Relaxed structures from a DFT study of CpH adsorbed on Si-terminated MnP-type RhSi(011) (axes b < a < c)

They can include metastable forms and reference structures, such as a clean host or a free molecule. Learned potentials proposed many of the starting structures, and made any amorphous part.

A slab (C5H6Rh48Si48), relaxed in rev-vdW-DF2 with the first 48 atoms held:
107
Lattice="13.2151 0 0 -5.5688 11.9845 0 0 0 25" pbc="T T F"
Si 12.645 1.027 6
Si 5.431 1.414 6
Si 7.949 4.023 6
Si 0.735 4.41 6
Si 3.253 7.019 6
Si 9.255 7.406 6
Si -1.443 10.016 6
Si 4.559 10.403 6
Rh 10.353 0.718 6.726
Rh 1.421 2.201 6.726
Rh 5.657 3.714 6.726
Rh 9.94 5.197 6.726
Rh 0.961 6.71 6.726
Rh 5.244 8.194 6.726
Rh -3.735 9.707 6.726
Rh 0.548 11.19 6.726
Rh 3.475 0.243 6.992
Rh 7.711 1.756 6.992
Rh -1.221 3.239 6.992
Rh 3.015 4.752 6.992
Rh 7.298 6.235 6.992
Rh -1.681 7.748 6.992
Rh 2.602 9.231 6.992
Rh 6.838 10.744 6.992
Si 3.701 2.543 7.718
Si 9.702 2.93 7.718
Si -0.995 5.539 7.718
Si 5.006 5.926 7.718
Si 7.524 8.535 7.718
Si 0.31 8.922 7.718
Si 2.828 11.531 7.718
Si -4.386 11.918 7.718
Si 0.161 2.173 8.795
Si 6.162 2.559 8.795
Si 8.68 5.169 8.795
Si 1.466 5.556 8.795
Si 3.984 8.165 8.795
Si -3.23 8.552 8.795
Si -0.712 11.161 8.795
Si 5.289 11.548 8.795
Rh 6.848 0.35 9.521
Rh 11.084 1.863 9.521
Rh 2.152 3.346 9.521
Rh 6.388 4.859 9.521
Rh -2.544 6.343 9.521
Rh 1.692 7.856 9.521
Rh 5.975 9.339 9.521
Rh -3.004 10.852 9.521
Rh 4.221 1.393 9.732
Rh 8.44 2.923 9.73
Rh -0.471 4.391 9.73
Rh 3.75 5.922 9.737
Rh 8.059 7.396 9.745
Rh -0.955 8.917 9.724
Rh 3.353 10.382 9.729
Rh 7.569 11.916 9.704
Si 9.12 0.706 10.469
Si 1.933 1.07 10.483
Si 4.43 3.705 10.488
Si 10.449 4.073 10.471
Si -0.262 6.701 10.47
Si 5.76 7.082 10.516
Si 8.269 9.704 10.484
Si 1.054 10.072 10.471
Si 11.696 0.778 11.643
Si 9.413 6.413 11.644
Si 5.583 0.464 11.668
Si 0.924 3.454 11.671
Si 6.988 3.802 11.669
Si 2.328 6.782 11.67
Si 4.776 9.419 11.698
Si -2.472 9.801 11.704
Rh 7.7 1.575 12.243
Rh -1.387 3.157 12.245
Rh -1.69 7.557 12.22
Rh 2.439 9.16 12.246
Rh 6.846 10.561 12.154
Rh 3.287 0.156 12.261
Rh 3.016 4.569 12.267
Rh 7.102 6.143 12.27
Rh 0.689 1.156 12.467
Rh 5.009 2.64 12.506
Rh 9.227 4.15 12.493
Rh 0.319 5.633 12.495
Rh 4.542 7.174 12.518
Rh 8.817 8.529 12.483
Rh -0.186 10.147 12.476
Rh 4.135 11.613 12.482
Si 9.931 1.931 13.026
Si -1.982 5.329 13.026
Si 0.538 7.947 13.007
Si 1.821 11.327 13.019
Si 2.697 2.313 13.056
Si 5.24 4.952 13.093
Si 6.52 8.409 13.315
Si -4.255 10.949 13.28
H -2.714 8.598 14.761
C -3.776 8.849 14.787
H 8.577 6.83 14.869
C 8.424 7.911 14.875
C -4.282 10.244 15.073
C 7.093 8.567 15.154
H 6.771 10.764 15.255
C 7.486 10 15.601
H -3.652 10.808 15.775
H 6.46 8.025 15.87
H 7.506 10.035 16.704

A slab (C5H6Rh48Si48), relaxed in rev-vdW-DF2 with the first 48 atoms held:
107
Lattice="13.2151 0 0 -5.5688 11.9845 0 0 0 25" pbc="T T F"
Si 12.645 1.027 6
Si 5.431 1.414 6
Si 7.949 4.023 6
Si 0.735 4.41 6
Si 3.253 7.019 6
Si 9.255 7.406 6
Si -1.443 10.016 6
Si 4.559 10.403 6
Rh 10.353 0.718 6.726
Rh 1.421 2.201 6.726
Rh 5.657 3.714 6.726
Rh 9.94 5.197 6.726
Rh 0.961 6.71 6.726
Rh 5.244 8.194 6.726
Rh -3.735 9.707 6.726
Rh 0.548 11.19 6.726
Rh 3.475 0.243 6.992
Rh 7.711 1.756 6.992
Rh -1.221 3.239 6.992
Rh 3.015 4.752 6.992
Rh 7.298 6.235 6.992
Rh -1.681 7.748 6.992
Rh 2.602 9.231 6.992
Rh 6.838 10.744 6.992
Si 3.701 2.543 7.718
Si 9.702 2.93 7.718
Si -0.995 5.539 7.718
Si 5.006 5.926 7.718
Si 7.524 8.535 7.718
Si 0.31 8.922 7.718
Si 2.828 11.531 7.718
Si -4.386 11.918 7.718
Si 0.161 2.173 8.795
Si 6.162 2.559 8.795
Si 8.68 5.169 8.795
Si 1.466 5.556 8.795
Si 3.984 8.165 8.795
Si -3.23 8.552 8.795
Si -0.712 11.161 8.795
Si 5.289 11.548 8.795
Rh 6.848 0.35 9.521
Rh 11.084 1.863 9.521
Rh 2.152 3.346 9.521
Rh 6.388 4.859 9.521
Rh -2.544 6.343 9.521
Rh 1.692 7.856 9.521
Rh 5.975 9.339 9.521
Rh -3.004 10.852 9.521
Rh 4.227 1.395 9.733
Rh 8.447 2.927 9.738
Rh -0.476 4.38 9.719
Rh 3.743 5.924 9.73
Rh 8.056 7.387 9.732
Rh -0.953 8.924 9.697
Rh 3.349 10.381 9.73
Rh 7.567 11.912 9.729
Si -0.267 6.713 10.433
Si 9.127 0.708 10.491
Si 1.933 1.078 10.478
Si 4.43 3.709 10.475
Si 10.454 4.086 10.515
Si 5.756 7.076 10.476
Si 8.248 9.699 10.467
Si 1.062 10.057 10.492
Si -2.373 9.789 11.645
Si 5.627 0.454 11.68
Si 11.698 0.809 11.672
Si 0.911 3.434 11.651
Si 7.032 3.791 11.675
Si 9.501 6.422 11.72
Si 2.261 6.82 11.722
Si 4.723 9.459 11.669
Rh -1.664 7.586 12.13
Rh 3.007 4.579 12.238
Rh 6.837 10.57 12.247
Rh 3.321 0.169 12.259
Rh 7.718 1.578 12.269
Rh -1.391 3.172 12.264
Rh 7.152 6.164 12.253
Rh 2.433 9.149 12.263
Rh 0.297 5.602 12.372
Rh 0.72 1.163 12.501
Rh 5.019 2.645 12.493
Rh 9.251 4.186 12.528
Rh 4.534 7.158 12.49
Rh 8.844 8.625 12.472
Rh -0.161 10.127 12.486
Rh 4.146 11.637 12.51
Si 2.718 2.348 13.033
Si 5.244 4.954 13.017
Si 6.537 8.336 13.02
Si -4.147 10.929 13.026
Si 9.947 1.964 13.08
Si 1.834 11.303 13.066
Si -1.922 5.369 13.311
Si 0.474 7.876 13.311
H 0.51 5.304 14.937
C -1.663 5.817 15.201
C 0.15 7.497 15.216
C -2.187 7.2 15.405
C -1.191 8.121 15.432
C -0.143 5.996 15.499
H -3.251 7.436 15.472
H -1.346 9.199 15.517
H -2.144 5.048 15.825
H 0.96 7.918 15.829
H 0.024 5.801 16.573

A slab (C5H6Rh48Si48), relaxed in rev-vdW-DF2 with the first 48 atoms held:
107
Lattice="13.2151 0 0 -5.5688 11.9845 0 0 0 25" pbc="T T F"
Si 12.645 1.027 6
Si 5.431 1.414 6
Si 7.949 4.023 6
Si 0.735 4.41 6
Si 3.253 7.019 6
Si 9.255 7.406 6
Si -1.443 10.016 6
Si 4.559 10.403 6
Rh 10.353 0.718 6.726
Rh 1.421 2.201 6.726
Rh 5.657 3.714 6.726
Rh 9.94 5.197 6.726
Rh 0.961 6.71 6.726
Rh 5.244 8.194 6.726
Rh -3.735 9.707 6.726
Rh 0.548 11.19 6.726
Rh 3.475 0.243 6.992
Rh 7.711 1.756 6.992
Rh -1.221 3.239 6.992
Rh 3.015 4.752 6.992
Rh 7.298 6.235 6.992
Rh -1.681 7.748 6.992
Rh 2.602 9.231 6.992
Rh 6.838 10.744 6.992
Si 3.701 2.543 7.718
Si 9.702 2.93 7.718
Si -0.995 5.539 7.718
Si 5.006 5.926 7.718
Si 7.524 8.535 7.718
Si 0.31 8.922 7.718
Si 2.828 11.531 7.718
Si -4.386 11.918 7.718
Si 0.161 2.173 8.795
Si 6.162 2.559 8.795
Si 8.68 5.169 8.795
Si 1.466 5.556 8.795
Si 3.984 8.165 8.795
Si -3.23 8.552 8.795
Si -0.712 11.161 8.795
Si 5.289 11.548 8.795
Rh 6.848 0.35 9.521
Rh 11.084 1.863 9.521
Rh 2.152 3.346 9.521
Rh 6.388 4.859 9.521
Rh -2.544 6.343 9.521
Rh 1.692 7.856 9.521
Rh 5.975 9.339 9.521
Rh -3.004 10.852 9.521
Rh 4.225 1.397 9.731
Rh 8.441 2.922 9.719
Rh 3.745 5.919 9.737
Rh 8.049 7.389 9.73
Rh -0.953 8.917 9.729
Rh 3.352 10.391 9.739
Rh 7.565 11.919 9.731
Rh -0.476 4.382 9.765
Si 9.121 0.721 10.489
Si 1.937 1.081 10.458
Si 4.419 3.709 10.484
Si 10.473 4.065 10.497
Si -0.291 6.721 10.473
Si 5.753 7.079 10.476
Si 8.247 9.701 10.476
Si 1.055 10.074 10.491
Si 0.937 3.47 11.624
Si 6.982 3.778 11.647
Si 5.605 0.459 11.67
Si 11.628 0.84 11.685
Si 9.464 6.44 11.687
Si 2.3 6.801 11.676
Si 4.727 9.464 11.672
Si -2.383 9.776 11.665
Rh 7.685 1.57 12.234
Rh 7.141 6.154 12.243
Rh 6.82 10.583 12.245
Rh 3.304 0.167 12.255
Rh 3.002 4.587 12.274
Rh -1.697 7.573 12.256
Rh 2.431 9.164 12.274
Rh -1.304 3.166 12.387
Rh 9.209 4.134 12.399
Rh 0.295 5.643 12.441
Rh 0.706 1.158 12.451
Rh 4.998 2.644 12.503
Rh 4.538 7.161 12.494
Rh 8.827 8.631 12.494
Rh -0.164 10.159 12.507
Rh 4.132 11.648 12.493
Si 2.7 2.341 13.03
Si 5.238 4.952 13.038
Si 6.53 8.344 13.024
Si -4.167 10.936 13.024
Si 0.514 7.93 13.062
Si 1.827 11.346 13.072
Si 9.83 1.984 13.29
Si -2.077 5.368 13.275
H -0.601 1.549 14.636
C 11.953 2.421 14.628
C -0.802 3.741 14.65
H 0.258 4.01 14.663
C 10.507 2.328 15.054
C -1.901 4.696 15.073
H 9.184 4.106 15.322
C 10.192 3.757 15.597
H 10.316 1.529 15.784
H -1.566 5.447 15.803
H 10.236 3.727 16.699
